Relaxed structures: Pm-3m LaCd(100) on Fm-3m Cu(100)

2 cells of LaCd(100) on 5 of Cu(100), with [01-1] along [01-3]; the film is strained by +2.2% and +2.2% in the plane and −4.2% along its normal. The learned potential PET-MAD placed the film on the substrate, for up to three pairs of terminations. DFT then relaxed up to 6 Å on each side of the interface, with the rest of the substrate held and the rest of the film rigid, and the same atoms of each slab alone.

The interface (6 Cd, 35 Cu and 6 La atoms), relaxed in r2SCAN+rVV10:
47
Lattice="2.5239 5.0479 0 -5.0479 2.5239 0 0 0 35.84" pbc="T T F"
Cu -2.524 2.523 6.84
Cu 0 2.523 6.84
Cu -2.524 5.047 6.84
Cu 0 5.047 6.84
Cu -2.524 7.57 6.84
Cu -1.263 1.261 8.558
Cu -3.787 3.784 8.558
Cu -1.263 3.784 8.558
Cu 1.261 3.784 8.558
Cu -1.263 6.308 8.558
Cu 0.001 0.001 10.336
Cu -2.523 2.525 10.336
Cu 0.001 2.525 10.336
Cu -2.523 5.049 10.336
Cu 0.001 5.049 10.336
Cu -1.262 1.262 12.09
Cu -3.786 3.786 12.09
Cu -1.262 3.786 12.09
Cu 1.262 3.786 12.09
Cu -1.262 6.31 12.09
Cu -2.521 2.518 13.877
Cu -0.002 2.53 13.875
Cu 0.001 5.047 13.876
Cu 2.518 5.046 13.876
Cu -2.518 5.051 13.874
Cu -3.785 3.793 15.591
Cu -1.287 1.263 15.664
Cu -1.228 3.781 15.666
Cu 1.262 3.813 15.672
Cu -1.268 6.278 15.659
Cu -2.581 2.516 17.347
Cu 0.001 0.059 17.365
Cu 0.059 2.527 17.395
Cu -2.514 4.99 17.378
Cu -0.004 5.052 17.658
La -1.37 2.585 19.847
La -2.655 6.357 19.847
Cd -0.123 5.111 21.741
Cd -3.899 3.829 21.794
La -1.373 2.578 23.566
La -2.647 6.361 23.565
Cd -3.903 3.84 25.459
Cd -0.117 5.102 25.459
La -1.383 2.566 27.356
La -2.645 6.352 27.356
Cd -3.904 3.828 29.089
Cd -0.118 5.09 29.089

The strained slab of Pm-3m LaCd(100) alone (6 Cd and 6 La atoms), relaxed in r2SCAN+rVV10:
12
Lattice="2.5239 5.0479 0 -5.0479 2.5239 0 0 0 22.4" pbc="T T F"
La -1.377 2.578 6.652
La -2.639 6.364 6.652
Cd -3.901 3.84 8.31
Cd -0.115 5.102 8.31
La -1.377 2.578 10.164
La -2.639 6.364 10.164
Cd -3.901 3.841 12.087
Cd -0.115 5.103 12.087
La -1.381 2.567 13.984
La -2.643 6.353 13.984
Cd -3.903 3.83 15.717
Cd -0.117 5.092 15.717

The interface (6 Cd, 35 Cu and 6 La atoms), relaxed in r2SCAN+rVV10:
47
Lattice="2.5239 5.0479 0 -5.0479 2.5239 0 0 0 34.56" pbc="T T F"
Cu -2.524 2.523 6.754
Cu 0 2.523 6.754
Cu -2.524 5.047 6.754
Cu 0 5.047 6.754
Cu -2.524 7.57 6.754
Cu -1.263 1.261 8.472
Cu -3.787 3.784 8.472
Cu -1.263 3.784 8.472
Cu 1.261 3.784 8.472
Cu -1.263 6.308 8.472
Cu 0.001 0.001 10.25
Cu -2.523 2.525 10.25
Cu 0.001 2.525 10.25
Cu -2.523 5.049 10.25
Cu 0.001 5.049 10.25
Cu -1.262 1.262 12.004
Cu -3.786 3.786 12.004
Cu -1.262 3.786 12.004
Cu 1.262 3.786 12.004
Cu -1.262 6.31 12.004
Cu -5.047 2.524 13.768
Cu -2.521 2.521 13.781
Cu 0.002 2.525 13.784
Cu -2.525 5.046 13.784
Cu -0.002 5.05 13.781
Cu -3.8 3.76 15.54
Cu 1.278 3.811 15.54
Cu -1.259 1.265 15.56
Cu -1.261 3.785 15.552
Cu -1.263 6.306 15.56
Cu -2.537 2.534 17.337
Cu 0.062 2.598 17.277
Cu -2.584 4.973 17.277
Cu 0.017 5.036 17.336
Cu -5.046 2.523 17.369
Cd -1.052 1.545 19.251
Cd -1.466 6.024 19.251
La -3.171 3.581 20.561
La 0.654 3.987 20.561
Cd -0.909 1.716 22.377
Cd -1.607 5.852 22.377
La -3.151 3.154 24.386
La 0.635 4.416 24.386
Cd -0.625 1.887 26.313
Cd -1.886 5.672 26.313
La -3.148 3.145 27.973
La 0.638 4.407 27.973

The strained slab of Pm-3m LaCd(100) alone (6 Cd and 6 La atoms), relaxed in r2SCAN+rVV10:
12
Lattice="2.5239 5.0479 0 -5.0479 2.5239 0 0 0 22.4" pbc="T T F"
Cd -0.621 1.904 6.473
Cd -1.899 5.654 6.473
La -3.157 3.141 8.323
La 0.637 4.417 8.323
Cd -0.625 1.896 10.262
Cd -1.895 5.664 10.262
La -3.154 3.151 12.145
La 0.632 4.413 12.145
Cd -0.627 1.883 14.072
Cd -1.889 5.669 14.072
La -3.151 3.142 15.732
La 0.635 4.404 15.732
